Relaxed structures: In(101) on MgO(001) (rock salt structure)

The metal film is strained to fit the substrate, and the learned potential PET-MAD placed it. DFT then relaxed the substrate's upper half and the film's two nearest planes, with the rest of the film rigid.

The strained film alone (44 In atoms), relaxed in r2SCAN+rVV10:
44
Lattice="-5.9329 0 0 -2.9665 -17.7988 0 0 0 28.7227" pbc="T T F"
In -5.63 -17.703 14.932
In -5.613 -14.486 14.93
In -2.643 -6.326 14.933
In -2.664 -3.108 14.928
In -8.582 -16.047 15.016
In -2.63 -12.794 15.003
In -5.607 -11.251 14.96
In -2.635 -9.555 14.973
In -5.602 -8.006 15.001
In -5.617 -4.752 15.015
In -5.628 -1.5 15.021
In -7.41 -17.705 17.622
In -4.471 -16.114 17.609
In -7.411 -14.463 17.62
In -4.465 -12.883 17.608
In -7.414 -11.221 17.619
In -4.452 -9.64 17.614
In -1.491 -7.984 17.616
In -4.442 -6.392 17.614
In -1.498 -4.757 17.613
In -4.441 -3.148 17.62
In -1.505 -1.537 17.612
In -3.291 -17.77 20.134
In -6.257 -16.152 20.134
In -3.291 -14.534 20.134
In -6.257 -12.916 20.134
In -3.291 -11.298 20.134
In -6.257 -9.68 20.134
In -3.291 -8.062 20.134
In -6.257 -6.443 20.134
In -3.291 -4.825 20.134
In -6.257 -3.207 20.134
In -3.291 -1.589 20.134
In -5.077 -17.77 22.833
In -8.043 -16.152 22.833
In -5.077 -14.534 22.833
In -8.043 -12.916 22.833
In -5.077 -11.298 22.833
In -2.11 -9.68 22.833
In -5.076 -8.062 22.833
In -2.11 -6.443 22.833
In -5.076 -4.825 22.833
In -2.11 -3.207 22.833
In -5.076 -1.589 22.833

The substrate's slab alone (48 Mg and 48 O atoms), relaxed in r2SCAN+rVV10:
96
Lattice="-5.9329 0 0 -2.9665 -17.7988 0 0 0 28.7227" pbc="T T F"
O -7.416 -16.316 5.5
O -4.45 -16.316 5.5
Mg -5.933 -14.832 5.54
Mg -2.966 -14.832 5.54
O -7.416 -13.349 5.5
O -4.45 -13.349 5.5
Mg -5.933 -11.866 5.54
Mg -2.966 -11.866 5.54
O -7.416 -10.383 5.5
O -4.45 -10.383 5.5
Mg -5.933 -8.899 5.54
Mg -2.966 -8.899 5.54
O -4.45 -7.416 5.5
O -1.483 -7.416 5.5
Mg -5.933 -5.933 5.54
Mg -2.966 -5.933 5.54
O -4.45 -4.45 5.5
O -1.483 -4.45 5.5
Mg -5.933 -2.967 5.54
Mg -2.966 -2.967 5.54
O -4.45 -1.483 5.5
O -1.483 -1.483 5.5
Mg -2.966 0 5.54
Mg 0 0 5.54
Mg -7.416 -16.316 7.622
Mg -4.45 -16.316 7.622
O -5.933 -14.832 7.622
O -2.966 -14.832 7.622
Mg -7.416 -13.349 7.622
Mg -4.45 -13.349 7.622
O -5.933 -11.866 7.622
O -2.966 -11.866 7.622
Mg -7.416 -10.383 7.622
Mg -4.45 -10.383 7.622
O -5.933 -8.899 7.622
O -2.966 -8.899 7.622
Mg -4.45 -7.416 7.622
Mg -1.483 -7.416 7.622
O -5.933 -5.933 7.622
O -2.966 -5.933 7.622
Mg -4.45 -4.45 7.622
Mg -1.483 -4.45 7.622
O -5.933 -2.966 7.622
O -2.966 -2.966 7.622
Mg -4.45 -1.483 7.622
Mg -1.483 -1.483 7.622
O -2.966 0 7.622
O 0 0 7.622
O -7.416 -16.316 9.72
O -4.45 -16.316 9.72
Mg -5.933 -14.832 9.72
Mg -2.966 -14.832 9.72
O -7.416 -13.349 9.72
O -4.45 -13.349 9.72
Mg -5.933 -11.866 9.72
Mg -2.966 -11.866 9.72
O -7.416 -10.383 9.72
O -4.45 -10.383 9.72
Mg -5.933 -8.899 9.72
Mg -2.966 -8.899 9.72
O -4.45 -7.416 9.72
O -1.483 -7.416 9.72
Mg -5.933 -5.933 9.72
Mg -2.966 -5.933 9.72
O -4.45 -4.45 9.72
O -1.483 -4.45 9.72
Mg -5.933 -2.966 9.72
Mg -2.966 -2.966 9.72
O -4.45 -1.483 9.72
O -1.483 -1.483 9.72
Mg -2.966 0 9.72
Mg 0 0 9.72
Mg -7.416 -16.316 11.801
Mg -4.45 -16.316 11.801
O -5.933 -14.832 11.841
O -2.967 -14.832 11.841
Mg -7.416 -13.349 11.801
Mg -4.45 -13.349 11.801
O -5.933 -11.866 11.841
O -2.967 -11.866 11.841
Mg -7.416 -10.383 11.801
Mg -4.45 -10.383 11.801
O -5.933 -8.899 11.841
O -2.967 -8.899 11.841
Mg -4.45 -7.416 11.801
Mg -1.483 -7.416 11.801
O -5.933 -5.933 11.841
O -2.967 -5.933 11.841
Mg -4.45 -4.45 11.801
Mg -1.483 -4.45 11.801
O -5.933 -2.966 11.841
O -2.967 -2.966 11.841
Mg -4.45 -1.483 11.801
Mg -1.483 -1.483 11.801
O -2.967 0 11.841
O 0 0 11.841

The strained film alone (44 In atoms), relaxed in r2SCAN+rVV10:
44
Lattice="-5.9329 0 0 -2.9665 -17.7988 0 0 0 28.7227" pbc="T T F"
In -5.504 -17.71 14.331
In -8.471 -16.092 14.331
In -5.504 -14.474 14.331
In -2.538 -12.856 14.331
In -5.504 -11.238 14.331
In -2.538 -9.62 14.331
In -5.504 -8.002 14.331
In -2.538 -6.383 14.331
In -5.504 -4.765 14.331
In -2.538 -3.147 14.331
In -5.504 -1.529 14.331
In -7.322 -17.705 16.981
In -4.356 -16.087 16.982
In -7.322 -14.469 16.981
In -4.356 -12.851 16.981
In -7.322 -11.232 16.981
In -4.356 -9.614 16.982
In -1.389 -7.996 16.981
In -4.356 -6.378 16.982
In -1.389 -4.76 16.982
In -4.356 -3.142 16.981
In -1.389 -1.524 16.981
In -3.184 -17.728 19.506
In -6.151 -16.11 19.506
In -3.184 -14.492 19.506
In -6.151 -12.873 19.506
In -3.184 -11.255 19.506
In -6.151 -9.637 19.506
In -3.184 -8.019 19.506
In -6.151 -6.401 19.506
In -3.184 -4.783 19.506
In -6.151 -3.165 19.506
In -3.184 -1.547 19.506
In -4.97 -17.728 22.205
In -7.937 -16.11 22.205
In -4.97 -14.492 22.205
In -7.937 -12.873 22.205
In -4.97 -11.255 22.205
In -2.004 -9.637 22.205
In -4.97 -8.019 22.205
In -2.004 -6.401 22.205
In -4.97 -4.783 22.205
In -2.004 -3.165 22.205
In -4.97 -1.547 22.205
